Relaxed structures from a DFT study of SiF2CH3 adsorbed on Mo(110)

They can include metastable forms and reference structures, such as a clean host or a free molecule. Learned potentials proposed many of the starting structures, and made any amorphous part.

A slab (CF2H3Mo64Si), relaxed in rev-vdW-DF2 with the first 32 atoms held:
71
Lattice="10.9074 0 0 -3.6358 10.2836 0 0 0 25" pbc="T T F"
Mo 0 0 6
Mo 2.727 0 6
Mo 5.454 0 6
Mo 8.181 0 6
Mo -0.909 2.571 6
Mo 1.818 2.571 6
Mo 4.545 2.571 6
Mo 7.272 2.571 6
Mo -1.818 5.142 6
Mo 0.909 5.142 6
Mo 3.636 5.142 6
Mo 6.363 5.142 6
Mo -2.727 7.713 6
Mo 0 7.713 6
Mo 2.727 7.713 6
Mo 5.454 7.713 6
Mo 0.909 1.285 8.226
Mo 3.636 1.285 8.226
Mo 6.363 1.285 8.226
Mo 9.089 1.285 8.226
Mo 0 3.856 8.226
Mo 2.727 3.856 8.226
Mo 5.454 3.856 8.226
Mo 8.181 3.856 8.226
Mo -0.909 6.427 8.226
Mo 1.818 6.427 8.226
Mo 4.545 6.427 8.226
Mo 7.272 6.427 8.226
Mo -1.818 8.998 8.226
Mo 0.909 8.998 8.226
Mo 3.636 8.998 8.226
Mo 6.363 8.998 8.226
Mo 0.002 0 10.463
Mo 2.728 0.001 10.456
Mo 5.454 0.006 10.462
Mo 8.177 0 10.471
Mo -0.908 2.569 10.464
Mo 1.811 2.575 10.466
Mo 4.546 2.571 10.456
Mo 7.269 2.569 10.463
Mo 0.898 5.147 10.479
Mo 3.629 5.147 10.468
Mo 6.365 5.141 10.454
Mo 9.085 5.128 10.454
Mo -2.723 7.71 10.46
Mo 0.011 7.722 10.454
Mo 2.726 7.713 10.468
Mo 5.457 7.711 10.463
Mo 0.909 1.27 12.59
Mo 3.637 1.285 12.605
Mo 6.357 1.291 12.604
Mo 9.085 1.269 12.6
Mo 2.756 3.837 12.568
Mo 5.459 3.857 12.603
Mo 8.158 3.863 12.583
Mo -0.919 6.446 12.618
Mo 4.572 6.429 12.581
Mo 7.281 6.428 12.608
Mo -1.817 9.001 12.605
Mo 0.896 9.027 12.588
Mo 3.644 9.009 12.598
Mo 6.361 8.999 12.599
Mo 0.004 3.833 12.66
Mo 1.832 6.445 12.682
H 2.686 6.536 14.719
Si 0.139 5.742 14.821
F 0.158 4.049 14.997
C 1.87 6.228 15.432
H 2.296 5.385 15.998
F -0.802 6.139 16.078
H 1.747 7.101 16.09

A slab (CF2H3Mo64Si), relaxed in rev-vdW-DF2 with the first 32 atoms held:
71
Lattice="10.9074 0 0 -3.6358 10.2836 0 0 0 25" pbc="T T F"
Mo 0 0 6
Mo 2.727 0 6
Mo 5.454 0 6
Mo 8.181 0 6
Mo -0.909 2.571 6
Mo 1.818 2.571 6
Mo 4.545 2.571 6
Mo 7.272 2.571 6
Mo -1.818 5.142 6
Mo 0.909 5.142 6
Mo 3.636 5.142 6
Mo 6.363 5.142 6
Mo -2.727 7.713 6
Mo 0 7.713 6
Mo 2.727 7.713 6
Mo 5.454 7.713 6
Mo 0.909 1.285 8.226
Mo 3.636 1.285 8.226
Mo 6.363 1.285 8.226
Mo 9.089 1.285 8.226
Mo 0 3.856 8.226
Mo 2.727 3.856 8.226
Mo 5.454 3.856 8.226
Mo 8.181 3.856 8.226
Mo -0.909 6.427 8.226
Mo 1.818 6.427 8.226
Mo 4.545 6.427 8.226
Mo 7.272 6.427 8.226
Mo -1.818 8.998 8.226
Mo 0.909 8.998 8.226
Mo 3.636 8.998 8.226
Mo 6.363 8.998 8.226
Mo -0.001 0.002 10.467
Mo 5.45 0.003 10.46
Mo 8.179 0.003 10.465
Mo -0.903 2.566 10.466
Mo 1.827 2.564 10.481
Mo 4.552 2.586 10.45
Mo 7.272 2.572 10.455
Mo -1.818 5.142 10.457
Mo 0.915 5.139 10.466
Mo 3.634 5.143 10.466
Mo 6.366 5.144 10.463
Mo -0.001 7.712 10.455
Mo 2.724 7.714 10.464
Mo 5.456 7.711 10.47
Mo 8.179 7.709 10.463
Mo -0.921 10.272 10.45
Mo 3.652 1.274 12.62
Mo 6.359 1.287 12.607
Mo 9.072 1.28 12.591
Mo -0.028 3.876 12.571
Mo 5.477 3.852 12.584
Mo 8.175 3.856 12.603
Mo -0.911 6.433 12.603
Mo 1.818 6.446 12.591
Mo 4.55 6.441 12.6
Mo 7.277 6.424 12.605
Mo -1.806 8.978 12.584
Mo 0.907 9.002 12.607
Mo 3.638 8.997 12.601
Mo 6.351 8.989 12.6
Mo 0.886 1.281 12.658
Mo 2.723 3.88 12.657
Si 2.706 1.948 14.86
F 1.07 1.542 15.036
F 2.535 3.627 15.03
C 3.454 1.434 16.488
H 3.459 0.338 16.574
H 4.492 1.79 16.555
H 2.871 1.859 17.321

A slab (CF2H3Mo64Si), relaxed in rev-vdW-DF2 with the first 32 atoms held:
71
Lattice="10.9074 0 0 -3.6358 10.2836 0 0 0 25" pbc="T T F"
Mo 0 0 6
Mo 2.727 0 6
Mo 5.454 0 6
Mo 8.181 0 6
Mo -0.909 2.571 6
Mo 1.818 2.571 6
Mo 4.545 2.571 6
Mo 7.272 2.571 6
Mo -1.818 5.142 6
Mo 0.909 5.142 6
Mo 3.636 5.142 6
Mo 6.363 5.142 6
Mo -2.727 7.713 6
Mo 0 7.713 6
Mo 2.727 7.713 6
Mo 5.454 7.713 6
Mo 0.909 1.285 8.226
Mo 3.636 1.285 8.226
Mo 6.363 1.285 8.226
Mo 9.089 1.285 8.226
Mo 0 3.856 8.226
Mo 2.727 3.856 8.226
Mo 5.454 3.856 8.226
Mo 8.181 3.856 8.226
Mo -0.909 6.427 8.226
Mo 1.818 6.427 8.226
Mo 4.545 6.427 8.226
Mo 7.272 6.427 8.226
Mo -1.818 8.998 8.226
Mo 0.909 8.998 8.226
Mo 3.636 8.998 8.226
Mo 6.363 8.998 8.226
Mo 5.443 0.005 10.479
Mo 8.174 0.005 10.467
Mo -0.906 2.569 10.463
Mo 1.822 2.568 10.46
Mo 4.555 2.58 10.454
Mo 7.271 2.571 10.468
Mo 0.911 5.142 10.463
Mo 3.637 5.142 10.456
Mo 6.363 5.148 10.462
Mo 9.085 5.142 10.471
Mo 0.001 7.711 10.465
Mo 2.72 7.717 10.466
Mo 5.455 7.713 10.456
Mo 8.178 7.711 10.463
Mo -3.633 10.282 10.454
Mo -0.913 10.27 10.454
Mo 0.918 1.286 12.608
Mo 3.625 1.304 12.617
Mo 9.117 1.288 12.581
Mo -0.001 3.857 12.599
Mo 2.728 3.859 12.605
Mo 5.441 3.885 12.588
Mo 8.189 3.867 12.598
Mo -0.914 6.411 12.6
Mo 1.817 6.412 12.59
Mo 4.545 6.427 12.605
Mo 7.266 6.433 12.604
Mo -1.841 9.004 12.583
Mo 3.665 8.979 12.568
Mo 6.368 8.999 12.603
Mo 6.377 1.302 12.681
Mo 0.914 8.974 12.66
H 7.229 1.385 14.717
Si 4.681 0.601 14.822
F 1.066 9.192 14.997
C 6.412 1.087 15.433
H 6.836 0.247 16.005
F 3.737 0.999 16.077
H 6.293 1.966 16.085

A slab (CF2H3Mo64Si), relaxed in rev-vdW-DF2 with the first 32 atoms held:
71
Lattice="10.9074 0 0 -3.6358 10.2836 0 0 0 25" pbc="T T F"
Mo 0 0 6
Mo 2.727 0 6
Mo 5.454 0 6
Mo 8.181 0 6
Mo -0.909 2.571 6
Mo 1.818 2.571 6
Mo 4.545 2.571 6
Mo 7.272 2.571 6
Mo -1.818 5.142 6
Mo 0.909 5.142 6
Mo 3.636 5.142 6
Mo 6.363 5.142 6
Mo -2.727 7.713 6
Mo 0 7.713 6
Mo 2.727 7.713 6
Mo 5.454 7.713 6
Mo 0.909 1.285 8.226
Mo 3.636 1.285 8.226
Mo 6.363 1.285 8.226
Mo 9.089 1.285 8.226
Mo 0 3.856 8.226
Mo 2.727 3.856 8.226
Mo 5.454 3.856 8.226
Mo 8.181 3.856 8.226
Mo -0.909 6.427 8.226
Mo 1.818 6.427 8.226
Mo 4.545 6.427 8.226
Mo 7.272 6.427 8.226
Mo -1.818 8.998 8.226
Mo 0.909 8.998 8.226
Mo 3.636 8.998 8.226
Mo 6.363 8.998 8.226
Mo -0.001 0.001 10.456
Mo 5.455 -0.001 10.468
Mo 8.186 0.002 10.462
Mo 1.816 2.573 10.454
Mo 4.542 2.573 10.463
Mo 7.273 2.567 10.471
Mo 9.997 2.568 10.463
Mo 0.897 5.133 10.454
Mo 3.632 5.145 10.46
Mo 6.362 5.144 10.463
Mo 9.087 5.142 10.464
Mo -2.721 7.708 10.466
Mo 0.008 7.704 10.479
Mo 2.732 7.726 10.455
Mo 5.453 7.714 10.456
Mo -0.902 10.279 10.467
Mo 0.907 1.291 12.603
Mo 3.628 1.312 12.581
Mo 6.37 1.297 12.598
Mo 9.096 1.282 12.604
Mo 0.013 3.837 12.583
Mo 8.167 3.846 12.599
Mo 2.724 3.865 12.608
Mo 5.454 3.855 12.598
Mo 1.839 6.423 12.618
Mo 4.546 6.429 12.605
Mo 7.257 6.422 12.59
Mo -1.846 9.019 12.568
Mo 3.666 8.996 12.588
Mo 6.362 8.999 12.605
Mo -0.934 6.423 12.659
Mo 0.919 9.017 12.682
H 0.701 9.853 14.714
Si 0.821 7.188 14.821
F -0.779 6.636 14.996
C 0.693 8.982 15.429
H -0.242 9.099 15.998
F 1.513 6.436 16.078
H 1.56 9.165 16.083

A slab (CF2H3Mo64Si), relaxed in rev-vdW-DF2 with the first 32 atoms held:
71
Lattice="10.9074 0 0 -3.6358 10.2836 0 0 0 25" pbc="T T F"
Mo 0 0 6
Mo 2.727 0 6
Mo 5.454 0 6
Mo 8.181 0 6
Mo -0.909 2.571 6
Mo 1.818 2.571 6
Mo 4.545 2.571 6
Mo 7.272 2.571 6
Mo -1.818 5.142 6
Mo 0.909 5.142 6
Mo 3.636 5.142 6
Mo 6.363 5.142 6
Mo -2.727 7.713 6
Mo 0 7.713 6
Mo 2.727 7.713 6
Mo 5.454 7.713 6
Mo 0.909 1.285 8.226
Mo 3.636 1.285 8.226
Mo 6.363 1.285 8.226
Mo 9.089 1.285 8.226
Mo 0 3.856 8.226
Mo 2.727 3.856 8.226
Mo 5.454 3.856 8.226
Mo 8.181 3.856 8.226
Mo -0.909 6.427 8.226
Mo 1.818 6.427 8.226
Mo 4.545 6.427 8.226
Mo 7.272 6.427 8.226
Mo -1.818 8.998 8.226
Mo 0.909 8.998 8.226
Mo 3.636 8.998 8.226
Mo 6.363 8.998 8.226
Mo 2.726 0.001 10.468
Mo 5.447 0.004 10.467
Mo 8.181 -0.001 10.456
Mo -0.909 2.57 10.456
Mo 1.813 2.558 10.454
Mo 4.537 2.579 10.479
Mo 7.266 2.576 10.466
Mo -1.817 5.14 10.463
Mo 0.913 5.139 10.46
Mo 6.365 5.141 10.465
Mo 3.648 5.151 10.454
Mo -2.728 7.717 10.471
Mo 0.003 7.711 10.463
Mo 2.729 7.711 10.454
Mo 5.455 7.716 10.463
Mo 7.266 10.282 10.462
Mo 0.878 1.288 12.588
Mo 6.391 1.265 12.568
Mo 9.09 1.285 12.605
Mo -0.002 3.854 12.605
Mo 2.706 3.86 12.618
Mo 8.194 3.862 12.59
Mo -0.91 6.428 12.599
Mo 1.82 6.419 12.608
Mo 4.531 6.447 12.583
Mo 7.285 6.437 12.6
Mo -1.825 8.987 12.598
Mo 0.916 8.971 12.581
Mo 3.637 8.993 12.603
Mo 6.356 9.001 12.604
Mo 3.625 1.267 12.682
Mo 5.478 3.86 12.66
H 3.837 0.434 14.715
Si 3.721 3.099 14.822
F 5.323 3.644 14.997
C 3.842 1.304 15.431
H 4.775 1.188 16.004
H 2.973 1.121 16.081
F 3.032 3.852 16.079
